Relaxed surfaces of Ga2In2V2O11 (P321)

Miller indices refer to the conventional cell with roughly a = 5.2 Å, c = 9.3 Å. A slab's termination, or an adsorbate's site, needn't be the most stable one. Unless it was free, the lattice is the bulk crystal's, which may come from another functional.

A (0001) slab (4 Ga, 4 In, 22 O and 4 V atoms), relaxed in r2SCAN+rVV10:
34
Lattice="5.2073 0 0 -2.6037 4.5097 0 0 0 32.6171" pbc="T T F"
O 0 3.006 7.298
V 0 3.006 8.863
O 0.803 1.511 9.459
O -1.696 3.059 9.459
O 0.893 4.449 9.459
Ga 0 0 10.364
In 2.604 1.503 10.728
O -0.743 1.305 11.745
O 1.845 3.214 11.745
O -1.102 4.501 11.745
In 0 3.006 12.795
Ga 0 0 13.108
O 3.503 0.081 14.026
O 0.923 1.435 14.026
O 3.385 2.993 14.026
V 2.604 1.503 14.64
O 2.604 1.503 16.215
O 0 3.006 16.402
V 0 3.006 17.977
O 0.782 1.517 18.591
O -1.681 3.075 18.591
O 0.9 4.428 18.591
Ga 0 0 19.509
In 2.604 1.503 19.823
O 1.502 0.009 20.872
O 4.449 1.296 20.872
O 1.86 3.205 20.872
In 0 3.006 21.889
Ga 0 0 22.253
O 3.497 0.06 23.158
O 0.907 1.451 23.158
O 3.407 2.998 23.158
V 2.604 1.503 23.755
O 2.604 1.503 25.319

A (0001) slab (6 Ga, 6 In, 33 O and 6 V atoms), relaxed in r2SCAN+rVV10 with the first 19 atoms held:
51
Lattice="5.2073 0 0 -2.6037 4.5097 0 0 0 41.7442" pbc="T T F"
O 2.604 1.503 16.21
O 0 3.006 16.407
V 0 3.006 17.982
O 0.785 1.516 18.593
O -1.683 3.072 18.593
O 0.898 4.431 18.593
Ga 0 0 19.504
In 2.604 1.503 19.833
O 1.503 0 20.872
O -0.752 1.302 20.872
O 1.852 3.208 20.872
In 0 3.006 21.911
Ga 0 0 22.24
O 3.502 0.078 23.152
O 0.921 1.438 23.152
O 3.389 2.993 23.152
V 2.604 1.503 23.762
O 2.604 1.503 25.337
O 0 3.006 25.534
O 0 3.006 7.292
V 0 3.006 8.857
O 0.803 1.511 9.454
O -1.696 3.058 9.454
O 0.893 4.449 9.454
Ga 0 0 10.359
In 2.604 1.503 10.722
O -0.743 1.305 11.74
O 1.846 3.214 11.74
O -1.102 4.501 11.74
In 0 3.006 12.789
Ga 0 0 13.103
O 3.503 0.081 14.022
O 0.922 1.436 14.022
O 3.386 2.993 14.022
V 2.604 1.503 14.635
V 0 3.006 27.109
O 0.782 1.516 27.723
O -1.681 3.074 27.723
O 0.899 4.429 27.723
Ga 0 0 28.641
In 2.604 1.503 28.955
O 1.502 0.008 30.004
O 4.449 1.296 30.004
O 1.86 3.205 30.004
In 0 3.006 31.022
Ga 0 0 31.385
O 3.497 0.06 32.29
O 0.907 1.451 32.29
O 3.407 2.998 32.29
V 2.604 1.503 32.887
O 2.604 1.503 34.452
